Relaxed structures: Zn0.1875Cd0.8125Te/MgTe on Zn0.125Cd0.875Te(001)

Each layer is strained to the substrate's lattice, and an alloy is one quasirandom cell.

Bulk MgTe, strained in its (001) plane (MgTe), relaxed in r2SCAN+rVV10:
{"group": "I-4m2", "cell": {"a": 4.577, "c": 6.424}, "sites": [["Mg", "2d", 0, 0.5, 0.75], ["Te", "2b", 0, 0, 0.5]]}

A superlattice of the two layers (20 Cd, 24 Mg, 48 Te and 4 Zn atoms), relaxed in r2SCAN:
96
Lattice="9.1542 0 0 0 9.1542 0 0 0 38.4927" pbc="T T T"
Cd 0 4.577 0.714
Zn 0 0 0.754
Cd 4.577 0 0.782
Cd 4.577 4.577 0.773
Te 2.162 0 2.297
Te 6.992 0 2.297
Te 2.262 4.577 2.391
Te 6.892 4.577 2.391
Cd 2.209 2.263 4.001
Cd 6.945 2.263 4.001
Cd 2.209 6.892 4.001
Cd 6.945 6.892 4.001
Te 4.577 2.28 5.541
Te 4.577 6.875 5.541
Te 0 2.287 5.77
Te 0 6.867 5.77
Zn 0 0 7.185
Cd 4.577 0 7.184
Zn 0 4.577 7.194
Cd 4.577 4.577 7.185
Te 2.182 0 8.695
Te 6.972 0 8.695
Te 2.176 4.577 8.722
Te 6.978 4.577 8.722
Cd 2.222 2.273 10.366
Cd 6.932 2.273 10.366
Cd 2.222 6.881 10.366
Cd 6.932 6.881 10.366
Te 4.577 2.289 11.928
Te 4.577 6.865 11.928
Te 0 2.183 12.109
Te 0 6.971 12.109
Zn 0 0 13.632
Cd 4.577 0 13.587
Cd 0 4.577 13.624
Cd 4.577 4.577 13.583
Te 2.195 0 15.142
Te 6.959 0 15.142
Te 2.302 4.577 15.247
Te 6.852 4.577 15.247
Cd 2.273 2.256 16.849
Cd 6.881 2.256 16.849
Cd 2.273 6.898 16.849
Cd 6.881 6.898 16.849
Te 0 2.282 18.531
Te 4.577 2.267 18.497
Te 0 6.872 18.531
Te 4.577 6.887 18.497
Mg 0 0 20.122
Mg 4.577 0 20.105
Mg 0 4.577 20.107
Mg 4.577 4.577 20.066
Te 2.295 0 21.703
Te 6.859 0 21.703
Te 2.302 4.577 21.684
Te 6.853 4.577 21.684
Mg 2.293 2.293 23.288
Mg 6.861 2.293 23.288
Mg 2.293 6.861 23.288
Mg 6.861 6.861 23.288
Te 0 2.29 24.879
Te 4.577 2.29 24.888
Te 0 6.864 24.879
Te 4.577 6.864 24.888
Mg 0 0 26.476
Mg 4.577 0 26.482
Mg 0 4.577 26.476
Mg 4.577 4.577 26.482
Te 2.288 0 28.077
Te 6.867 0 28.077
Te 2.287 4.577 28.074
Te 6.867 4.577 28.074
Mg 2.29 2.291 29.672
Mg 6.864 2.291 29.672
Mg 2.29 6.863 29.672
Mg 6.864 6.863 29.672
Te 0 2.293 31.265
Te 4.577 2.299 31.274
Te 0 6.861 31.265
Te 4.577 6.855 31.274
Mg 0 0 32.852
Mg 4.577 0 32.853
Mg 0 4.577 32.869
Mg 4.577 4.577 32.893
Te 2.289 0 34.443
Te 6.866 0 34.443
Te 2.274 4.577 34.487
Te 6.881 4.577 34.487
Mg 2.265 2.268 36.061
Mg 6.889 2.268 36.061
Mg 2.265 6.886 36.061
Mg 6.889 6.886 36.061
Te 4.577 2.287 37.61
Te 4.577 6.868 37.61
Te 0 2.169 37.686
Te 0 6.985 37.686
